Relaxed structures from a DFT study of interstitial H in amorphous In-Ga oxide (In:Ga = 1:5)

They can include metastable forms and reference structures, such as a clean host or a free molecule. Learned potentials proposed many of the starting structures, and made any amorphous part.

A periodic cell (Ga60HIn12O108, charge -1), relaxed in r2SCAN:
181
Lattice="12.9808 0 0 0 12.9808 0 0 0 12.9808" pbc="T T T"
Ga 1.133 10.547 0.045
O 6.334 9.845 0.102
O 12.811 11.875 0.088
O 10.695 8.294 0.485
Ga 0.74 7.455 0.606
O 8.407 0.676 0.667
O 4.551 2.102 0.765
O 2.559 7.417 0.807
O 0.281 1.773 0.949
O 2.103 3.637 0.874
O 12.279 4.38 0.899
Ga 5.848 6.207 0.947
O 9.211 10.81 0.985
O 7.658 3.763 1.124
Ga 12.639 0.101 1.439
Ga 3.882 3.656 1.509
In 10.832 6.445 1.59
O 5.227 7.849 1.58
Ga 5.074 0.367 1.739
Ga 7.691 2.011 1.708
In 10.794 2.798 1.658
O 10.896 0.612 1.798
Ga 10.191 9.468 1.807
O 1.489 10.409 1.801
Ga 9.41 12.485 1.769
Ga 5.803 9.742 1.856
O 7.465 6.187 1.967
O 4.737 5.191 2.129
O 12.825 6.931 2.082
Ga 0.645 3.508 2.197
O 5.942 11.711 2.248
Ga 3.525 8.014 2.292
O 10.034 4.755 2.453
O 4.03 9.826 2.486
O 3.43 12.924 2.598
O 6.339 1.366 2.738
Ga 8.089 4.651 2.929
O 11.053 10.625 2.928
Ga 2.832 11.159 2.872
O 8.98 2.466 3.018
O 9.887 7.96 2.995
O 0.315 12.598 3.053
O 7.106 9.591 3.211
O 11.983 3.022 3.34
O 3.666 3.141 3.338
O 1.167 4.901 3.395
In 7.702 7.55 3.515
O 8.672 12.193 3.48
O 1.369 2.223 3.611
In 0.043 10.488 3.608
Ga 6.996 11.445 3.717
Ga 3.007 1.342 3.827
Ga 0.832 6.833 3.774
O 2.584 7.503 3.77
O 6.541 3.948 3.852
Ga 5.116 5.165 3.952
O 12.743 8.421 4.202
In 12.638 1.15 4.324
O 5.769 6.837 4.335
In 10.926 4.579 4.411
O 8.66 5.678 4.437
O 1.969 10.523 4.377
Ga 6.242 2.247 4.491
Ga 2.371 3.997 4.509
Ga 10.995 8.046 4.571
Ga 9.315 1.822 4.736
O 10.667 0.648 4.917
O 4.681 1.358 4.889
In 10.168 11.502 4.857
O 2.643 0.038 5.2
O 3.714 5.175 5.19
O 11.098 6.394 5.425
O 12.197 11.454 5.378
O 6.228 11.958 5.357
O 7.669 1.493 5.453
O 10.209 9.383 5.521
O 9.727 3.419 5.618
O 1.036 6.258 5.614
O 7.824 7.932 5.564
Ga 4.472 12.591 5.684
In 2.926 7.131 5.971
O 2.375 2.852 6.06
Ga 6.153 7.278 6.09
O 12.242 3.917 6.214
Ga 2.147 10.488 6.195
O 3.938 10.881 6.345
O 0.229 1.062 6.374
O 5.9 3.065 6.473
In 8.946 6.142 6.508
Ga 8.599 9.283 6.591
O 8.821 11.241 6.562
Ga 4.114 2.637 6.717
O 4.656 8.113 6.682
O 1.634 8.797 6.729
H 11.45 9.581 6.791
Ga 2.065 0.515 6.914
Ga 12.88 5.557 6.852
Ga 12.569 12.238 6.955
O 6.813 5.848 7.078
Ga 7.044 11.655 7.101
O 6.825 9.735 7.192
O 4.063 0.763 7.309
Ga 7.508 1.996 7.282
Ga 10.583 3.384 7.307
O 1.352 11.77 7.316
Ga 0.555 2.758 7.364
Ga 4.934 9.792 7.568
O 11.952 9.76 7.625
O 9.393 1.948 7.708
O 9.162 7.911 7.77
Ga 0.226 8.416 7.87
O 6.989 0.381 8.045
O 1.012 4.451 8.035
Ga 5.926 4.507 7.979
O 10.113 5.065 7.984
O 4.104 3.927 8.121
O 12.276 6.798 8.075
O 2.748 6.637 8.155
O 11.335 12.437 8.239
O 1.736 1.617 8.436
O 11.937 2.572 8.414
O 5.555 11.399 8.396
O 7.133 3.234 8.665
Ga 2.631 4.892 8.733
In 10.198 10.664 8.84
Ga 10.228 0.807 8.88
O 3.54 9.525 8.891
Ga 4.674 12.911 8.856
Ga 10.897 6.133 9.407
Ga 2.776 7.942 9.417
Ga 8.549 8.514 9.473
O 3.02 12.406 9.549
O 9.092 12.462 9.513
O 0.971 8.574 9.581
O 5.802 5.347 9.747
O 6.788 7.983 9.864
Ga 7.342 0.036 9.961
Ga 1.779 0.693 10.063
Ga 11.957 2.885 10.236
O 9.122 6.7 10.181
Ga 3.134 10.717 10.286
O 5.472 0.551 10.352
O 10.542 1.768 10.445
Ga 7.07 3.037 10.476
O 0.072 0.548 10.607
O 11.568 4.748 10.559
O 2.867 4.928 10.562
Ga 7.271 6.219 10.579
O 11.668 10.533 10.647
O 11.461 7.539 10.697
Ga 12.652 8.947 10.867
O 7.897 1.513 11.008
Ga 4.634 4.634 10.994
O 3.556 7.632 11.066
O 5.359 2.98 11.199
O 7.884 4.49 11.218
O 4.655 10.376 11.21
O 7.322 11.668 11.242
O 0.406 3.204 11.394
O 8.921 8.993 11.355
O 1.703 10.857 11.358
Ga 12.104 12.2 11.368
In 5.567 8.498 11.531
O 2.701 1.471 11.55
Ga 9.957 7.543 11.849
Ga 4.595 1.41 11.924
In 9.137 10.932 11.88
Ga 9.476 1.271 11.972
O 10.379 12.607 12.027
Ga 12.68 4.792 12.104
O 0.907 6.187 12.205
Ga 2.82 6.285 12.159
Ga 5.815 11.386 12.206
O 6.537 6.761 12.254
Ga 1.482 2.346 12.639
O 0.28 8.937 12.621
O 4.318 5.289 12.7
O 9.948 2.899 12.772
Ga 8.819 4.389 12.766
O 9.836 5.91 12.803
O 4.982 12.814 12.921

A periodic cell (Ga60HIn12O108, charge -1), relaxed in HSE06:
181
Lattice="12.9808 0 0 0 12.9808 0 0 0 12.9808" pbc="T T T"
Ga 1.112 10.525 0.049
O 6.301 9.842 0.101
O 12.801 11.861 0.082
O 10.672 8.304 0.504
Ga 0.717 7.429 0.604
O 8.41 0.693 0.672
O 4.556 2.096 0.761
O 2.535 7.428 0.799
O 2.115 3.624 0.877
O 12.298 4.305 0.901
O 0.338 1.733 0.957
Ga 5.845 6.223 0.958
O 9.211 10.83 0.988
O 7.699 3.779 1.149
Ga 12.641 0.091 1.431
Ga 3.886 3.642 1.512
In 10.774 6.487 1.631
O 5.205 7.85 1.598
Ga 5.074 0.366 1.734
Ga 7.701 2.026 1.72
In 10.787 2.806 1.67
O 10.9 0.619 1.764
Ga 10.175 9.488 1.815
O 1.467 10.426 1.803
Ga 9.407 12.504 1.773
Ga 5.781 9.745 1.858
O 7.461 6.205 1.977
O 4.756 5.168 2.119
O 12.797 6.884 2.068
Ga 0.655 3.483 2.194
O 5.932 11.712 2.25
Ga 3.497 8.029 2.28
O 10.058 4.773 2.503
O 4.003 9.836 2.466
O 3.434 12.925 2.603
O 6.341 1.371 2.729
Ga 8.093 4.676 2.948
O 11.046 10.622 2.941
Ga 2.813 11.169 2.866
O 9 2.456 3.019
O 9.856 7.989 3.002
O 0.286 12.593 3.056
O 7.081 9.592 3.206
O 11.989 2.996 3.341
O 3.662 3.135 3.335
O 1.145 4.882 3.413
In 7.672 7.56 3.531
O 8.671 12.175 3.474
O 1.373 2.212 3.618
In 0.03 10.49 3.617
Ga 6.991 11.442 3.713
Ga 3.015 1.342 3.831
Ga 0.817 6.826 3.766
O 2.563 7.503 3.755
O 6.54 3.942 3.85
Ga 5.118 5.162 3.944
O 12.721 8.415 4.158
In 12.64 1.142 4.319
O 5.758 6.83 4.345
In 11.002 4.563 4.424
O 1.952 10.541 4.374
Ga 6.254 2.241 4.488
Ga 2.374 3.989 4.503
O 8.6 5.711 4.451
Ga 10.979 8.056 4.568
Ga 9.334 1.835 4.741
O 10.669 0.642 4.901
O 4.691 1.363 4.897
In 10.161 11.5 4.86
O 2.657 0.043 5.202
O 3.702 5.184 5.164
O 11.065 6.396 5.388
O 12.182 11.451 5.383
O 6.221 11.958 5.351
O 7.688 1.514 5.452
O 10.21 9.382 5.535
O 9.766 3.431 5.606
O 1.028 6.283 5.614
O 7.798 7.96 5.569
Ga 4.474 12.594 5.693
In 2.924 7.139 5.952
O 2.394 2.848 6.056
Ga 6.148 7.269 6.096
O 12.262 3.936 6.228
Ga 2.143 10.492 6.188
O 3.932 10.879 6.33
O 0.228 1.069 6.366
O 5.915 3.056 6.484
In 8.948 6.155 6.495
O 8.796 11.236 6.522
Ga 8.592 9.289 6.601
Ga 4.129 2.632 6.714
O 4.651 8.113 6.67
O 1.633 8.803 6.721
H 11.44 9.573 6.793
Ga 2.063 0.521 6.903
Ga 12.935 5.549 6.881
Ga 12.564 12.247 6.949
O 6.817 5.847 7.08
Ga 7.039 11.657 7.094
O 6.821 9.745 7.223
O 4.059 0.766 7.314
Ga 7.512 1.995 7.285
Ga 10.585 3.403 7.313
O 1.346 11.781 7.297
Ga 0.558 2.753 7.372
O 11.949 9.744 7.62
Ga 4.928 9.797 7.555
O 9.402 1.963 7.707
O 9.141 7.902 7.765
Ga 0.228 8.414 7.862
O 7.005 0.378 8.042
O 1.049 4.439 8.031
Ga 5.946 4.504 7.985
O 10.11 5.08 7.981
O 4.125 3.936 8.105
O 2.752 6.64 8.141
O 12.289 6.789 8.074
O 11.322 12.439 8.226
O 1.729 1.605 8.431
O 11.943 2.602 8.416
O 5.534 11.419 8.366
O 7.141 3.229 8.674
Ga 2.663 4.899 8.725
Ga 10.213 0.802 8.877
O 3.543 9.524 8.887
In 10.216 10.659 8.862
Ga 4.66 12.912 8.861
Ga 10.903 6.128 9.415
Ga 2.779 7.943 9.403
Ga 8.56 8.507 9.476
O 9.085 12.459 9.504
O 0.975 8.558 9.57
O 3.016 12.4 9.563
O 5.823 5.337 9.76
O 6.806 7.982 9.891
Ga 7.344 0.043 9.959
Ga 1.778 0.692 10.062
Ga 11.952 2.889 10.237
O 9.131 6.701 10.199
O 5.474 0.562 10.342
Ga 3.138 10.709 10.287
O 10.553 1.756 10.441
Ga 7.074 3.046 10.483
O 2.887 4.94 10.548
O 0.082 0.519 10.607
O 11.574 4.744 10.574
Ga 7.277 6.224 10.599
O 11.704 10.529 10.623
O 11.468 7.537 10.696
Ga 12.666 8.941 10.86
O 7.909 1.52 10.997
Ga 4.643 4.641 11.003
O 3.555 7.636 11.054
O 5.365 2.985 11.207
O 7.884 4.495 11.24
O 4.676 10.374 11.18
O 8.955 9.006 11.349
O 7.316 11.685 11.252
O 0.404 3.182 11.394
O 1.726 10.802 11.377
Ga 12.098 12.189 11.367
O 2.707 1.475 11.54
In 5.562 8.497 11.523
Ga 4.596 1.411 11.92
Ga 9.976 7.549 11.854
In 9.107 10.935 11.897
Ga 9.48 1.269 11.971
O 10.364 12.592 12.003
Ga 12.688 4.762 12.121
O 0.908 6.159 12.217
Ga 2.818 6.296 12.153
Ga 5.804 11.384 12.2
O 6.52 6.771 12.262
Ga 1.493 2.338 12.639
O 0.261 8.915 12.624
O 4.309 5.307 12.695
O 9.951 2.894 12.78
Ga 8.838 4.392 12.772
O 9.85 5.917 12.825
O 4.982 12.815 12.915
